Relaxed surfaces of SiSeTe (I212121)

Miller indices refer to the conventional cell with roughly a = 6.2 Å, b = 5.9 Å, c = 9.9 Å. A slab's termination, or an adsorbate's site, needn't be the most stable one. Unless it was free, the lattice is the bulk crystal's, which may come from another functional.

A (100) slab (20 Se, 20 Si and 20 Te atoms), relaxed in r2SCAN+rVV10:
60
Lattice="9.624 0 0 0 11.8518 0 0 0 29.7663" pbc="T T F"
Se 7.756 1.582 6.869
Te 5.455 2.684 7.091
Te 7.919 9.716 7.213
Se 7.12 6.071 7.546
Si 6.318 4.3 8.835
Si 7.999 7.777 8.876
Si 7.915 1.033 9.106
Si 6.768 10.793 9.253
Te 0.474 0.002 9.795
Te 0.093 6.216 9.875
Te 4.549 11.819 9.894
Te 4.753 5.817 10.068
Se 7.554 2.992 10.281
Se 2.367 3.042 10.416
Se 2.521 8.831 10.455
Se 7.006 8.928 10.592
Si 1.292 1.454 11.681
Si 3.593 10.393 11.741
Si 3.546 4.45 11.783
Si 1.277 7.411 11.751
Se 2.44 0.027 13.064
Se 2.371 5.913 13.111
Te 0.024 2.937 13.266
Te 4.841 2.908 13.275
Te 0.072 8.928 13.343
Te 4.747 8.915 13.414
Se 7.257 5.945 13.491
Se 7.245 11.833 13.541
Si 6.097 4.44 14.804
Si 8.386 1.485 14.863
Si 8.403 7.411 14.863
Si 6.097 10.382 14.923
Se 7.245 2.989 16.186
Se 7.257 8.876 16.235
Te 4.747 5.906 16.313
Te 0.072 5.893 16.383
Te 0.024 0.032 16.46
Te 4.841 0.062 16.452
Se 2.371 8.909 16.616
Se 2.44 2.942 16.662
Si 3.546 10.372 17.943
Si 1.292 1.515 18.045
Si 3.593 4.428 17.986
Si 1.277 7.411 17.976
Se 7.006 5.893 19.135
Se 2.521 5.99 19.271
Se 2.367 11.78 19.31
Se 7.554 11.829 19.445
Te 4.753 9.005 19.659
Te 4.549 3.003 19.832
Te 0.474 2.968 19.932
Te 0.093 8.606 19.851
Si 6.768 4.029 20.474
Si 7.915 1.937 20.62
Si 7.999 7.045 20.85
Si 6.318 10.521 20.891
Se 7.12 8.75 22.18
Te 7.919 5.105 22.514
Te 5.455 0.286 22.635
Se 7.756 1.388 22.858

A (100) slab (10 Se, 10 Si and 10 Te atoms), relaxed in r2SCAN+rVV10 with the first 14 atoms held:
30
Lattice="5.9259 0 0 0 9.624 0 0 0 29.5615" pbc="T T F"
Si 4.444 1.264 11.782
Si 1.481 3.548 11.782
Se 0 2.406 13.128
Te 2.933 0 13.333
Te 2.993 4.812 13.333
Se 0 7.218 13.537
Si 1.481 6.076 14.883
Si 4.444 8.36 14.883
Se 2.963 7.218 16.229
Te 0.03 0 16.434
Te 5.896 4.812 16.434
Se 2.963 2.406 16.639
Si 4.444 1.264 17.984
Si 1.481 3.548 17.984
Te 2.875 5.825 6.622
Te 3.056 8.603 6.617
Se 0.003 7.219 7.616
Si 1.618 6.182 8.811
Si 4.31 8.253 8.809
Te 5.846 0.175 10.018
Te 0.079 4.639 10.02
Se 2.964 7.219 10.334
Se 2.963 2.405 10.46
Se 5.909 2.425 19.346
Te 2.842 9.563 19.459
Te 2.793 4.839 19.785
Se 0.089 7.421 19.928
Si 3.838 7.42 20.336
Si 0.955 5.758 21.492
Se 2.871 7.016 22.327

A (011) slab (12 Se, 12 Si and 12 Te atoms), relaxed in r2SCAN+rVV10:
36
Lattice="6.2025 0 0 0 11.3021 0 0 0 29.3981" pbc="T T F"
Se 0.902 4.206 7.1
Te 4.669 1.54 8.326
Te 1.75 6.661 8.393
Si 0.001 3.458 8.954
Se 1.804 10.79 9.589
Si 2.733 8.736 9.688
Se 4.746 5.007 9.905
Si 6.201 6.693 10.225
Si 3.151 1.273 10.3
Te 5.022 8.938 10.531
Te 1.504 3.024 10.963
Se 1.371 6.688 12.095
Se 4.465 1.019 12.176
Te 1.582 10.302 13.424
Te 4.696 4.613 13.452
Si 3.117 0.875 14.044
Si 0.052 6.513 13.989
Se 4.892 8.258 14.63
Se 1.79 2.617 14.768
Si 3.153 4.362 15.409
Si 0.016 10 15.354
Te 1.595 6.262 15.946
Te 4.683 0.573 15.974
Se 1.364 9.855 17.223
Se 4.473 4.187 17.303
Te 4.605 7.851 18.435
Te 1.921 1.937 18.867
Si 0.05 9.601 19.098
Si 3.1 4.182 19.173
Se 1.644 5.868 19.493
Si 5.834 2.139 19.71
Se 4.906 0.085 19.809
Si 3.102 7.416 20.444
Te 4.851 4.213 21.005
Te 1.567 9.334 21.072
Se 4.003 6.669 22.298

A (112) slab (10 Se, 10 Si and 10 Te atoms), relaxed in r2SCAN+rVV10 with the first 12 atoms held:
30
Lattice="6.4461 0 0 0.2602 8.5744 0 0 0 30.2921" pbc="T T F"
Si 4.197 2.944 12.705
Si 1.131 5.085 12.787
Se 2.017 3.061 13.44
Te 5.09 0.751 13.53
Te 5.193 5.08 13.562
Se 1.95 7.058 13.652
Si 1.474 7.122 15.905
Si 4.593 0.689 15.987
Se 5.739 7.239 16.64
Te 2.366 4.929 16.73
Te 2.209 0.684 16.762
Se 5.412 2.661 16.852
Te 4.796 0.745 7.323
Se 6.469 7.195 7.395
Si 0.525 7.38 9.62
Si 3.868 0.697 9.694
Te 1.432 0.97 10.203
Te 1.621 5.213 10.301
Se 4.632 2.772 10.444
Se 4.934 7.389 10.666
Si 4.921 2.775 19.101
Si 1.906 4.909 19.189
Se 2.772 2.876 19.887
Te 6.088 0.686 19.968
Te 5.961 4.875 19.967
Se 2.633 6.845 20.116
Si 5.302 8.553 22.056
Si 2.36 6.503 22.477
Te 2.827 0.49 22.902
Se 6.456 7.037 23.137

A (101) slab (12 Se, 12 Si and 12 Te atoms), relaxed in r2SCAN+rVV10:
36
Lattice="5.9259 0 0 0 11.4495 0 0 0 29.9007" pbc="T T F"
Te 3.427 1.373 6.98
Se 5.882 10.195 8.487
Se 2.859 4.08 8.695
Si 4.417 0.504 8.974
Te 2.931 8.018 9.643
Si 1.958 5.772 10.046
Te 0.128 2.099 10.101
Si 1.395 9.961 10.25
Si 4.521 3.998 10.291
Se 5.683 6.016 10.461
Se 2.968 0.093 10.784
Te 2.91 4.099 12.268
Te 5.822 9.773 12.263
Se 2.861 7.983 13.798
Se 5.822 2.281 13.877
Si 1.378 9.693 14.265
Si 4.361 3.99 14.382
Te 2.87 0.155 14.95
Te 5.893 5.88 14.95
Si 4.361 7.77 15.518
Si 1.378 2.068 15.635
Se 5.822 9.479 16.024
Se 2.861 3.778 16.102
Te 5.822 1.987 17.638
Te 2.91 7.661 17.632
Se 2.968 0.218 19.116
Se 5.683 5.745 19.439
Si 4.521 7.763 19.61
Si 1.395 1.8 19.651
Te 0.128 9.661 19.8
Si 1.958 5.988 19.855
Te 2.931 3.742 20.257
Si 4.417 11.256 20.926
Se 2.859 7.68 21.205
Se 5.882 1.565 21.413
Te 3.427 10.388 22.921
